Relaxed surfaces of Mg5Al7O16 (P2/m)

Miller indices refer to the conventional cell with roughly a = 5.8 Å, b = 5.8 Å, c = 8.2 Å, beta = 90.9°. A slab's termination, or an adsorbate's site, needn't be the most stable one. Unless it was free, the lattice is the bulk crystal's, which may come from another functional.

A (120) slab (35 Al, 25 Mg and 80 O atoms, net moment 4.9 μB), relaxed in r2SCAN with the first 56 atoms held:
140
Lattice="8.1609 0 0 0.1885 12.8474 0 0 0 26.7739" pbc="T T F"
Al 8.208 5.136 11.119
O 6.274 5.229 11.073
Al 4.222 11.559 11.119
O 6.111 11.674 11.062
O 1.981 5.042 11.166
O 2.332 11.445 11.177
O 4.16 0.562 11.614
O 8.063 6.931 11.719
Al 6.075 0.601 11.777
Mg 5.106 3.832 11.77
Al 6.169 7.027 11.781
Mg 7.249 10.265 11.766
O 7.969 0.593 11.891
O 4.254 7.134 11.911
O 2.038 2.781 12.296
O 2.254 9.145 12.325
Mg 8.161 2.565 12.403
Al 4.175 8.989 12.403
O 6.123 2.349 12.511
O 6.095 8.832 12.481
O 0.192 4.537 12.915
O 4.096 10.843 12.896
Mg 3.055 1.298 13.036
Al 2.086 4.528 13.029
Mg 1.1 7.713 13.041
Al 2.181 10.95 13.025
O 0.287 11.046 13.087
O 4.001 4.568 13.192
O 6.18 0.088 13.641
O 6.017 6.533 13.63
O 2.238 6.303 13.744
Al 4.128 6.418 13.687
O 2.075 12.748 13.734
Al 8.302 12.842 13.687
O 4.254 8.268 14.182
O 7.969 1.79 14.287
Al 6.075 1.886 14.349
Mg 7.155 5.123 14.334
Al 6.169 8.308 14.345
Mg 5.2 11.538 14.338
O 4.16 1.993 14.478
O 8.063 8.299 14.459
O 2.16 4.004 14.893
O 2.132 10.487 14.863
O 6.001 3.691 15.049
Al 4.08 3.847 14.971
Mg 8.255 10.271 14.971
O 6.217 10.056 15.079
O 4.001 5.702 15.464
O 0.287 12.243 15.483
Mg 1.006 2.571 15.608
Al 2.086 5.809 15.593
Mg 3.149 9.004 15.604
Al 2.181 12.235 15.597
O 0.192 5.905 15.655
O 4.096 12.274 15.76
O 1.918 0.344 7.111
O 2.346 6.667 7.235
Mg 8.111 0.372 7.29
O 5.804 6.178 7.299
O 6.329 12.709 7.332
Al 4.096 6.67 7.611
O 0.629 9.068 7.603
O 0.278 2.214 7.734
O 4.057 8.415 7.761
Mg 3.151 11.834 7.886
Al 2.04 1.921 8.009
Mg 1.213 5.257 7.974
Al 2.273 8.382 8.003
O 3.934 2.038 8.106
O 2.297 3.768 8.52
O 5.908 4.051 8.529
O 2.144 10.253 8.571
O 6.459 10.465 8.567
Al 4.147 3.779 8.74
Al 8.231 10.394 8.747
O 8.243 12.164 9.009
Mg 7.152 2.648 9.104
O 4.14 5.658 9.083
Al 6.192 5.744 9.21
O 8.057 5.792 9.241
Mg 5.253 9.078 9.151
Al 6.256 12.208 9.165
O 4.339 12.273 9.32
O 2.083 7.922 9.736
Al 4.088 1.268 9.85
O 2.147 1.445 9.809
O 6.003 1.145 9.874
O 6.177 7.507 9.873
Mg 8.216 7.699 9.908
O 3.96 3.114 10.402
O 0.3 9.658 10.353
Mg 0.981 0.012 10.495
Al 2.033 3.23 10.521
O 0.176 3.359 10.503
Mg 3.105 6.468 10.542
Al 2.183 9.653 10.527
O 4.081 9.709 10.603
O 2.163 1.163 16.243
Al 4.055 1.268 16.212
O 5.939 1.359 16.161
O 1.952 7.621 16.22
Al 8.189 7.676 16.238
O 6.258 7.764 16.192
O 4.177 3.083 16.829
Al 6.129 3.122 16.836
Al 6.143 9.541 16.825
Mg 7.115 0.032 16.987
O 8.011 3.176 17.01
Mg 5.078 6.397 17.005
O 8.037 9.462 16.995
O 4.239 9.759 16.996
O 2.075 5.386 17.478
O 2.279 11.757 17.496
O 6.105 11.406 17.606
Al 4.177 11.578 17.569
O 6.101 4.865 17.692
Mg 8.185 5.119 17.669
Al 1.981 0.737 18.002
Al 2.107 7.206 17.995
O 3.866 0.533 18.098
O 0.254 7.039 18.117
Mg 3.064 4.004 18.334
O 3.878 7.225 18.313
O 0.223 0.676 18.359
Mg 1.088 10.528 18.369
O 6.261 2.339 18.644
Al 0.083 2.463 18.686
O 5.914 8.909 18.694
Al 3.985 9.001 18.661
O 1.994 2.376 18.821
O 2.129 8.894 18.825
Mg 7.817 8.55 19.066
Mg 4.411 1.963 19.223
Al 6.131 10.626 19.232
Al 6.102 4.047 19.283
O 4.348 10.754 19.364
O 7.853 4.04 19.567
O 7.78 10.433 19.728
O 4.449 3.84 19.78

A (013) slab (35 Al, 25 Mg and 80 O atoms, net moment 5 μB), relaxed in r2SCAN:
140
Lattice="5.7476 0 0 -0.1338 19.0567 0 0 0 26.6475" pbc="T T F"
O 2.695 1.485 7.584
O 0.131 1.548 7.697
Al 1.437 2.621 7.658
O 1.5 6.383 7.741
O 5.448 10.802 7.693
O 4.211 15.658 7.74
O 2.589 10.211 7.757
O 4.156 6.569 8.046
O 1.341 15.747 7.962
Mg 1.429 8.263 8.085
Mg 4.209 17.5 8.13
Mg 5.692 5.397 8.39
Al 1.461 0.323 8.494
Al 2.816 5.449 8.516
Al 2.835 14.688 8.482
Al 5.592 14.697 8.495
O 1.463 4.003 8.639
Al 4.176 9.941 8.618
Mg 4.248 2.122 8.659
Mg 1.287 11.564 8.672
O 4.217 13.478 8.789
O 4.133 4.103 8.928
O 1.351 13.512 8.852
O 0.11 18.109 8.854
O 2.626 18.171 8.983
O 5.522 8.749 9.111
O 2.914 8.681 9.293
Al 1.339 16.819 9.572
Al 4.273 7.347 9.712
O 1.505 1.153 10.1
O 2.615 15.476 10.133
O 0.048 15.497 10.162
O 2.932 6.024 10.259
O 5.484 6.058 10.285
O 4.192 10.653 10.277
O 4.195 1.262 10.388
O 1.341 10.717 10.44
Mg 4.222 12.596 10.526
Mg 1.404 3.046 10.58
Mg 5.589 19.051 10.839
Al 4.245 4.77 10.879
Al 1.344 14.274 10.924
Al 2.739 19.046 10.862
Al 2.761 9.549 10.982
Al 5.674 9.562 10.956
Mg 4.171 16.003 11.22
O 1.377 17.786 11.186
Mg 1.334 6.53 11.27
O 4.245 8.351 11.33
O 0.114 12.99 11.44
O 5.532 3.534 11.532
O 2.637 13.037 11.548
O 4.082 17.911 11.514
O 2.971 3.542 11.571
O 1.343 8.441 11.554
Al 4.251 2.155 12.061
Al 1.34 11.726 12.107
O 2.95 0.823 12.586
O 2.619 10.345 12.633
O 1.391 15.005 12.616
O 5.495 0.881 12.674
O 4.244 5.441 12.704
O 0.042 10.361 12.65
O 1.371 5.532 12.919
O 4.091 15.122 12.911
Mg 1.304 16.898 12.935
Mg 4.247 7.363 13.034
Al 2.807 4.341 13.324
Al 5.681 4.341 13.324
Al 2.74 13.869 13.324
Mg 5.614 13.869 13.324
Al 4.145 18.625 13.262
Al 1.335 9.113 13.385
Mg 1.367 1.319 13.613
O 4.243 3.15 13.728
Mg 4.176 10.84 13.713
O 1.389 12.616 13.737
O 1.37 3.24 13.943
O 0.119 7.8 13.974
O 4.089 12.733 14.031
O 2.861 17.393 14.014
O 5.438 17.378 13.997
O 2.664 7.858 14.061
Al 4.14 16.012 14.54
Al 1.362 6.526 14.586
O 4.271 0.24 15.094
O 0.082 5.148 15.115
O 2.643 5.139 15.076
O 1.398 9.827 15.133
O 2.842 14.702 15.099
O 5.366 14.748 15.208
O 1.368 0.331 15.318
Mg 4.28 2.151 15.377
Mg 1.309 11.735 15.428
O 4.102 9.952 15.461
Al 4.136 13.464 15.723
Al 2.719 18.189 15.666
Al 5.553 18.177 15.692
Al 1.369 3.912 15.769
Al 2.741 8.692 15.785
Mg 5.639 8.687 15.809
Mg 4.21 5.635 16.068
Mg 1.258 15.142 16.121
O 4.139 17.021 16.207
O 1.419 7.419 16.26
O 0.13 2.623 16.362
O 2.682 2.657 16.388
O 1.288 17.085 16.37
O 4.108 7.528 16.548
O 5.432 12.241 16.486
O 2.865 12.262 16.514
Al 1.34 1.335 16.936
Al 4.14 10.919 17.076
O 2.7 0.001 17.354
O -0.043 18.989 17.536
O 1.481 4.578 17.719
O 2.854 9.567 17.664
O 5.37 9.629 17.793
O 4.129 14.226 17.795
O 1.263 14.261 17.859
O 4.151 4.679 18.009
Mg 1.366 6.559 17.988
Mg 4.193 16.174 17.976
Al 1.304 17.797 18.029
Al 2.798 3.232 18.132
Al 4.153 8.359 18.153
Al 5.635 13.041 18.152
Al 2.645 13.05 18.166
Mg 5.67 3.285 18.257
Mg 1.271 10.238 18.518
Mg 4.185 0.418 18.562
O 1.457 2.113 18.601
O 4.138 11.991 18.685
O 4.113 2.299 18.907
O 1.269 12.081 18.908
O 2.891 17.527 18.89
Al 4.177 6.06 18.99
O 5.483 7.134 18.95
O 0.032 16.936 18.954
O 2.919 7.196 19.064

A (120) slab (35 Al, 25 Mg and 80 O atoms, net moment 2.9 μB), relaxed in r2SCAN with the first 55 atoms held:
140
Lattice="8.1609 0 0 0.1885 12.8474 0 0 0 26.7215" pbc="T T F"
O 0.192 1.972 11.029
O 4.096 8.278 11.01
Al 2.086 1.964 11.143
Al 2.181 8.385 11.139
Mg 3.243 11.58 11.15
Mg 1.1 5.148 11.154
O 0.287 8.481 11.201
O 4.001 2.003 11.306
O 6.017 3.968 11.744
Al 4.128 3.853 11.801
O 2.075 10.183 11.847
Al 8.302 10.277 11.801
O 6.369 10.37 11.754
O 2.238 3.738 11.858
O 4.254 5.703 12.296
Mg 7.155 2.559 12.447
O 8.157 12.072 12.401
Al 6.169 5.743 12.459
Mg 5.2 8.973 12.452
Al 6.263 12.168 12.463
O 8.063 5.734 12.573
O 4.348 12.275 12.592
O 2.16 1.439 13.006
O 2.132 7.922 12.977
Al 4.08 1.282 13.085
Mg 8.255 7.706 13.085
O 6.001 1.126 13.163
O 6.217 7.491 13.192
O 4.001 3.137 13.577
O 0.287 9.678 13.597
Mg 1.006 0.006 13.722
Al 2.086 3.244 13.707
Mg 3.149 6.439 13.718
Al 2.181 9.67 13.711
O 0.192 3.34 13.769
O 4.096 9.709 13.874
O 6.274 5.229 14.322
O 6.111 11.674 14.311
O 1.981 5.042 14.415
Al 8.208 5.136 14.369
O 2.332 11.445 14.426
Al 4.222 11.559 14.369
O 4.16 0.562 14.863
Al 6.075 0.601 15.027
Mg 5.106 3.832 15.02
O 8.063 6.931 14.969
Al 6.169 7.027 15.03
Mg 7.249 10.265 15.015
O 7.969 0.593 15.141
O 4.254 7.134 15.16
O 2.038 2.781 15.545
O 2.254 9.145 15.574
Mg 8.161 2.565 15.653
O 6.095 8.832 15.731
Al 4.175 8.989 15.653
O 4.573 3.681 7.039
O 7.859 10.172 7.04
O 7.953 3.271 7.364
O 4.435 9.854 7.385
Al 6.216 9.957 7.547
Al 6.213 3.468 7.566
Mg 4.445 5.642 7.586
Mg 7.926 12.062 7.685
O 2.369 5.401 7.842
Mg 0.282 5.196 7.91
O 2.198 11.674 7.993
O 6.317 5.185 8.122
Al 4.073 11.557 8.13
O 6.036 11.661 8.138
O 3.807 0.51 8.415
O 0.432 7.096 8.444
Mg 1.122 10.011 8.435
Mg 3.144 3.668 8.452
O 0.198 0.776 8.572
Al 2.183 6.981 8.747
O 4.113 7.164 8.71
Al 2.038 0.53 8.754
O 6.142 9.133 9.149
O 1.962 2.406 9.231
Al 0.053 2.549 9.16
O 6.24 2.698 9.192
O 2.36 8.812 9.241
Al 4.234 8.962 9.19
Mg 5.046 1.222 9.795
O 8.101 4.353 9.797
Mg 7.305 7.667 9.797
O 4.324 10.774 9.789
O 4.281 4.591 9.939
O 8.122 10.923 9.883
Al 6.222 4.532 9.959
Al 6.23 10.953 9.983
O 1.999 0.198 10.523
O 2.297 6.558 10.518
Mg 8.125 0.018 10.561
O 6.114 6.295 10.627
Al 4.208 6.439 10.557
O 6.268 12.671 10.659
O 6.103 2.343 15.788
Mg 3.051 1.31 16.212
O 0.184 4.51 16.188
Al 2.048 4.523 16.213
Mg 1.113 7.695 16.193
O 4.071 10.828 16.186
Al 2.163 10.941 16.227
O 3.973 4.605 16.366
O 0.295 11.031 16.376
O 6.033 6.527 16.925
O 2.095 12.735 16.945
Al 8.289 12.831 16.881
O 6.18 0.076 16.958
O 2.22 6.291 16.951
Al 4.142 6.431 16.952
O 4.243 8.261 17.471
O 7.991 1.74 17.62
Al 6.12 1.909 17.6
Mg 7.142 5.04 17.639
Al 6.184 8.303 17.604
Mg 5.262 11.429 17.641
O 4.073 2.052 17.732
O 8.163 8.287 17.666
Al 4.129 3.941 18.04
O 5.908 3.63 18.24
O 2.229 3.949 18.218
Mg 8.188 10.22 18.15
O 6.281 9.952 18.315
O 2.079 10.479 18.309
O 3.944 5.654 18.708
Al 2.114 5.781 18.718
Al 2.287 12.283 18.715
Mg 1.163 2.445 18.788
Mg 3 8.823 18.817
O 0.433 12.139 18.776
O 0.282 5.617 18.977
O 4.081 12.185 18.954
Al 4.006 1.051 19.205
Al 0.114 7.342 19.165
O 5.723 1.501 19.511
O 6.559 7.809 19.498
O 2.27 1.092 19.592
O 1.85 7.471 19.554

A (21-1) slab (35 Al, 25 Mg and 80 O atoms, net moment 4.8 μB), relaxed in r2SCAN:
140
Lattice="9.9776 0 0 -3.2952 10.9632 0 0 0 26.5457" pbc="T T F"
O 3.908 5.281 7.514
O 2.863 8.749 7.536
O 6.413 0.617 7.626
Al 7.132 2.143 7.601
O 5.694 3.023 7.61
O 0.582 3.214 7.69
O -1.028 8.643 7.7
O 1.573 0.458 7.886
Mg 2.469 3.802 8.002
O -0.077 6.01 7.986
Mg 0.831 9.172 7.988
Mg 3.176 6.954 8.295
Al 0.19 1.551 8.387
Al -0.674 4.351 8.419
Al -1.598 7.062 8.443
Al -2.364 9.679 8.416
Al 4.934 1.48 8.477
Mg 5.653 4.775 8.5
Mg 4.049 10.11 8.54
O 8.428 2.543 8.633
O 7.624 5.266 8.636
O 5.988 10.799 8.588
O 6.811 8.03 8.763
O 3.406 2.345 8.949
O 0.85 10.878 8.995
O 2.351 5.316 9.194
O 1.582 7.899 9.234
Al 2.485 0.743 9.554
Al 0.786 6.257 9.649
O 0.868 1.666 10.043
O 5.643 1.697 10.138
O 3.961 7.198 10.139
O -1.66 10.107 10.053
O -0.178 4.61 10.158
O -0.886 7.029 10.175
O 4.909 4.484 10.288
O 3.243 9.95 10.346
Mg 5.825 7.729 10.463
Mg 7.459 2.264 10.58
Mg 9.94 0.005 10.807
Al 4.147 2.791 10.818
Al 3.336 5.501 10.82
Al 2.511 8.228 10.843
Al 1.678 10.947 10.833
Al 8.318 5.501 10.915
Mg -0.82 8.741 11.137
O 3.416 1.044 11.209
Mg 0.848 3.254 11.167
O 2.682 3.79 11.349
O 1.733 6.509 11.298
O 7.495 3.936 11.497
O 6.766 6.34 11.479
O 1.011 9.301 11.479
O 8.299 0.897 11.583
O 5.754 9.328 11.566
Al 5.797 4.764 12.005
Al 4.169 10.216 12.048
O 4.993 3.118 12.444
O 5.783 0.089 12.544
O 4.211 5.656 12.468
O 3.204 8.617 12.566
O 0.613 0.216 12.726
O -1.023 5.677 12.654
O -0.121 2.975 12.85
O -1.748 8.46 12.814
Mg 2.458 0.757 12.962
Mg 0.811 6.243 13.007
Al 9.123 1.236 13.27
Mg 3.303 3.998 13.273
Al 8.291 3.998 13.273
Al 7.46 6.761 13.275
Al 1.655 9.48 13.273
Al 6.644 9.48 13.273
Mg 5.794 1.754 13.539
Mg 4.147 7.24 13.584
O 6.726 5.022 13.696
O 5.058 10.5 13.731
O 5.992 7.781 13.82
O 7.628 2.32 13.891
O 0.822 7.908 14.002
O 0.106 10.343 13.98
O 2.395 2.341 14.078
O 1.612 4.879 14.101
Al 0.808 3.233 14.54
Al -0.859 8.744 14.498
O -0.889 4.061 15.048
O -1.694 7.1 14.963
O -2.444 9.632 14.979
O -0.161 1.657 15.067
O 2.299 9.659 15.066
O 4.873 1.488 15.247
O 3.923 4.207 15.197
O 3.189 6.953 15.337
Mg 5.757 4.743 15.379
Mg 4.13 10.219 15.409
Al 8.265 2.496 15.63
Al 3.269 2.496 15.726
Al 2.458 5.206 15.728
Al 1.632 8.013 15.713
Mg 6.643 7.992 15.738
Al 0.799 10.732 15.703
Mg -0.854 5.733 15.966
Mg 0.781 0.268 16.083
O 0.067 9.01 16.199
O 1.696 3.512 16.258
O 2.644 0.799 16.407
O 7.491 0.968 16.37
O 6.784 3.387 16.388
O 0.962 6.3 16.408
O 5.737 6.331 16.503
O 4.97 8.853 16.493
Al 5.819 1.74 16.897
Al 4.12 7.254 16.992
O 5.023 0.098 17.311
O 4.254 2.68 17.352
O 3.199 5.652 17.597
O 2.46 8.083 17.551
O 6.477 10.93 17.783
O 8.959 2.731 17.91
O 8.155 5.454 17.913
Mg 0.953 3.222 18.045
O 7.3 8.161 17.958
Mg -0.739 8.85 18.006
Al 8.203 0.935 18.102
Al 7.28 3.646 18.127
Al 1.672 6.517 18.069
Al 5.675 9.281 18.129
Al 6.415 6.445 18.158
Mg 3.429 1.042 18.25
Mg 4.136 4.195 18.544
O 6.682 1.987 18.559
Mg 2.479 9.788 18.558
O 5.032 7.539 18.66
O 4.338 10.317 18.846
O 6.023 4.783 18.855
O 0.912 4.974 18.935
Al -0.527 5.854 18.945
O 0.192 7.38 18.919
O 2.697 2.716 19.032
O 0.448 10.211 19.01

A (12-1) slab (35 Al, 25 Mg and 80 O atoms, net moment 4.9 μB), relaxed in r2SCAN with the first 50 atoms held:
140
Lattice="9.9044 0 0 3.389 11.0743 0 0 0 26.5926" pbc="T T F"
Mg 1.647 0.993 11.141
Mg 3.337 6.496 11.163
O 4.223 3.207 11.284
O 5.912 8.884 11.281
O 9.17 3.446 11.445
O 3.488 0.461 11.464
O 9.911 5.887 11.532
O 8.247 0.294 11.565
O 5.127 5.846 11.557
O 10.869 8.916 11.567
Al 8.276 5 12.069
Al 9.97 10.537 12.069
O 5.682 1.084 12.571
O 6.64 4.114 12.607
O 1.52 4.155 12.582
O 8.304 9.706 12.573
O 7.381 6.554 12.693
O 3.159 9.54 12.674
O 0.734 1.117 12.857
O 2.424 6.793 12.854
Mg 3.31 3.505 12.975
Mg 5 9.007 12.997
Al 4.1 0.245 13.271
Al 9.062 0.167 13.318
Mg 9.904 2.976 13.296
Al 5.804 5.706 13.322
Al 10.747 5.784 13.274
Al 11.599 8.513 13.296
Mg 6.595 2.446 13.617
Mg 8.294 8.018 13.596
O 9.17 4.834 13.735
O 10.869 10.232 13.738
O 10.134 7.486 13.919
O 5.912 10.471 13.9
O 3.264 1.838 13.986
O 8.384 1.796 14.011
O 4.223 4.867 14.022
O 4.989 7.319 14.02
Al 1.629 0.951 14.524
Al 3.323 6.488 14.524
O 4.778 0.105 15.036
O 11.562 5.657 15.027
O 12.328 8.109 15.025
O 9.898 0.064 15.061
O 10.639 2.505 15.147
O 6.417 5.49 15.128
O 5.682 2.744 15.309
O 7.381 8.142 15.312
Mg 9.956 10.53 15.43
Mg 8.257 4.958 15.451
Al 7.89 2.218 7.625
O 8.12 9.83 7.629
O 1.549 1.209 7.663
O 6.495 1.253 7.7
O 7.137 3.735 7.677
O 7.776 6.839 7.654
O 3.101 6.584 7.784
Mg 3.301 0.506 8.016
O 2.468 3.86 7.978
O 4.006 9.18 7.995
Mg 4.876 6.077 8.162
Mg 3.523 11.064 8.339
Al 1.071 2.77 8.408
Al 1.767 5.533 8.474
Al 2.525 8.163 8.533
Al 7.432 8.389 8.516
O 9.206 1.862 8.619
Al 5.727 2.803 8.576
Mg 8.252 5.128 8.641
Mg 9.817 10.537 8.615
O 10.102 4.465 8.74
O 10.891 7.183 8.804
O 11.668 9.876 8.924
O 5.88 7.518 8.96
O 4.215 1.914 9.052
O 4.956 4.373 9.107
O 6.563 10.003 9.173
Al 3.305 3.546 9.633
Al 4.926 9.065 9.676
O 1.641 2.691 10.149
O 8.215 8.262 10.114
O 6.448 2.532 10.224
O 2.382 5.122 10.173
O 3.338 8.183 10.217
O 4.052 10.643 10.203
O 7.379 5.195 10.371
O 9.062 10.868 10.385
Mg 9.983 7.54 10.489
Mg 8.308 1.983 10.599
Al 4.949 1.482 10.88
Al 5.831 4.274 10.913
Al 10.734 4.283 10.906
Mg 6.663 7.027 10.891
Al 7.488 9.832 10.895
Al 12.421 9.788 10.878
Al 4.07 1.709 15.683
Al 9.083 1.677 15.698
Al 4.945 4.485 15.694
Al 5.818 7.201 15.719
Al 10.76 7.223 15.705
Mg 6.658 10.015 15.706
Mg 3.345 9.477 15.998
Mg 1.584 3.963 16.077
O 2.539 0.787 16.216
O 4.235 6.197 16.204
O 3.473 3.477 16.344
O 7.49 0.803 16.431
O 8.249 3.237 16.419
O 9.252 6.376 16.407
O 9.988 8.838 16.4
O 5.101 8.83 16.465
Al 6.594 2.435 16.958
Al 8.321 7.897 16.966
O 5.73 4.079 17.388
O 4.916 1.646 17.538
O 6.668 7.075 17.577
O 7.482 9.5 17.626
O 11.566 7.17 17.718
O 9.652 1.401 17.768
Mg 1.68 1.116 17.933
O 10.633 3.992 17.859
O 12.362 9.808 17.933
Al 4.061 3.241 18.041
Mg 3.51 6.492 17.994
Al 8.059 0.515 18.124
Al 8.958 3.202 18.146
Al 5.939 8.699 18.058
Al 10.655 8.774 18.091
Mg 9.901 5.867 18.283
Mg 8.429 10.974 18.384
O 7.448 2.146 18.611
Mg 6.63 5.354 18.553
O 9.264 7.769 18.637
O 5.231 10.381 18.846
O 10.218 10.426 18.793
O 2.695 2.491 18.888
O 8.396 4.731 18.881
O 4.356 4.837 18.899
Al 3.807 9.479 18.924
O 4.476 7.919 19.013

A (121) slab (35 Al, 25 Mg and 80 O atoms, net moment 5 μB), relaxed in r2SCAN with the first 46 atoms held:
140
Lattice="10.0585 0 0 -3.337 10.9505 0 0 0 26.0396" pbc="T T F"
O 3.208 0.972 10.949
O 8.248 0.823 11.04
O 7.467 3.869 11.045
O 6.766 6.305 11.036
O 1.488 6.404 10.975
O 5.687 9.269 11.01
Mg 0 0 11.547
Al -1.669 5.475 11.547
O -0.745 7.082 12.048
O 1.035 1.681 12.084
O 5.233 4.547 12.118
O -0.044 4.646 12.058
O 3.514 9.979 12.145
O -1.527 10.127 12.054
O 4.396 7.257 12.248
O 5.952 1.78 12.331
Mg 3.371 3.989 12.462
Mg 1.663 9.456 12.467
Al 7.502 0.736 12.781
Al 2.556 0.771 12.76
Al 6.71 3.49 12.769
Al 0.805 6.209 12.778
Al 5.917 6.244 12.757
Al 5.041 8.965 12.769
Mg -0.011 2.991 13.076
Mg -1.639 8.474 13.071
O 7.467 5.2 13.207
O 5.687 10.673 13.29
O 8.186 2.433 13.42
O 6.568 7.952 13.393
O 3.405 2.334 13.48
O 2.326 5.298 13.454
O 1.55 7.803 13.484
O 0.769 10.849 13.489
Al 5.029 1.505 13.991
Mg 3.361 6.98 13.991
O 6.653 0.675 14.502
O 5.952 3.111 14.493
O 5.171 6.157 14.498
O 4.396 8.661 14.528
O 1.873 0.576 14.563
O 0.153 6.008 14.589
O 1.035 3.287 14.692
O -0.745 8.76 14.775
Mg 0.011 0.018 14.906
Mg 8.361 5.485 14.911
O 0.273 1.805 7.129
O 0.148 4.691 7.133
O -1.162 7.271 7.097
O 5.08 4.504 7.204
O -1.86 9.984 7.167
O 5.299 1.571 7.31
O 3.503 7.018 7.304
Mg 1.661 6.455 7.507
O 2.668 9.748 7.464
Mg 3.502 1.012 7.603
Al 6.639 0.478 7.999
Al 6.012 3.097 8.008
Al 0.856 3.269 8.014
Al 4.939 6.158 7.966
Al 4.091 8.667 7.987
Al -0.846 8.763 8.04
Mg -0.005 0.074 8.125
Mg -1.46 5.536 8.056
O 5.714 7.744 8.216
O 7.504 2.116 8.257
O 2.402 2.387 8.373
O 4.869 10.385 8.421
O 6.764 4.875 8.507
O 0.719 7.833 8.532
O 0.062 10.3 8.577
O 1.673 4.892 8.661
Al 1.726 9.454 9.086
Mg 3.437 3.965 9.155
O 5.19 3.147 9.631
O 4.439 5.646 9.621
O 5.947 0.081 9.67
O 0.167 3.059 9.686
O -1.508 8.528 9.703
O 3.317 8.607 9.66
O 1.039 0.331 9.764
O -0.733 5.759 9.863
Mg 8.356 2.45 10
Mg 6.644 7.961 9.966
Al 1.67 1.985 10.386
Al 0.836 4.729 10.394
Al 5.926 4.739 10.356
Al 0 7.452 10.359
Al -0.826 10.244 10.364
Al 4.199 10.182 10.4
Mg 5.063 1.497 10.66
Mg 3.37 6.94 10.676
O 0.758 9.16 10.713
O 2.362 3.684 10.801
Al 5.901 7.755 15.096
Al 7.507 2.228 15.187
Al 2.528 2.251 15.164
Al 1.671 5.001 15.16
Al 0.847 7.697 15.179
Al 0.016 10.474 15.174
Mg 5.064 4.512 15.448
Mg 3.411 9.977 15.539
O 4.091 1.227 15.66
O 2.327 6.674 15.755
O 1.511 9.418 15.83
O 8.996 1.297 15.888
O 8.23 3.831 15.888
O 3.227 3.958 15.856
O 7.425 6.884 15.895
O 6.714 9.289 15.902
Mg -0.008 2.97 16.432
Al -1.662 8.495 16.427
O -0.762 10.067 16.939
O 1.777 2.126 17.007
O 0.976 4.632 17.04
O -0.07 7.653 16.952
O 6.798 2.041 17.142
O 5.212 7.512 17.336
Mg 4.918 1.422 17.421
O 5.965 4.779 17.448
Mg 3.23 6.995 17.446
Al 2.466 3.728 17.5
Al 0.838 9.211 17.534
O 4.325 10.227 17.452
Al 8.49 1.018 17.591
Al 7.691 3.734 17.594
Al 6.871 6.578 17.597
Al 6.016 9.257 17.591
Mg 1.594 0.45 17.9
Mg -0.096 5.973 17.868
O 7.475 8.223 18.099
O 8.951 2.642 18.247
O 8.143 5.422 18.239
O 6.509 10.886 18.265
O 3.953 2.841 18.402
Al 4.638 4.379 18.439
O 3.21 5.27 18.412
O 2.102 8.224 18.416
O 1.36 10.734 18.408
Mg 2.977 9.846 18.774
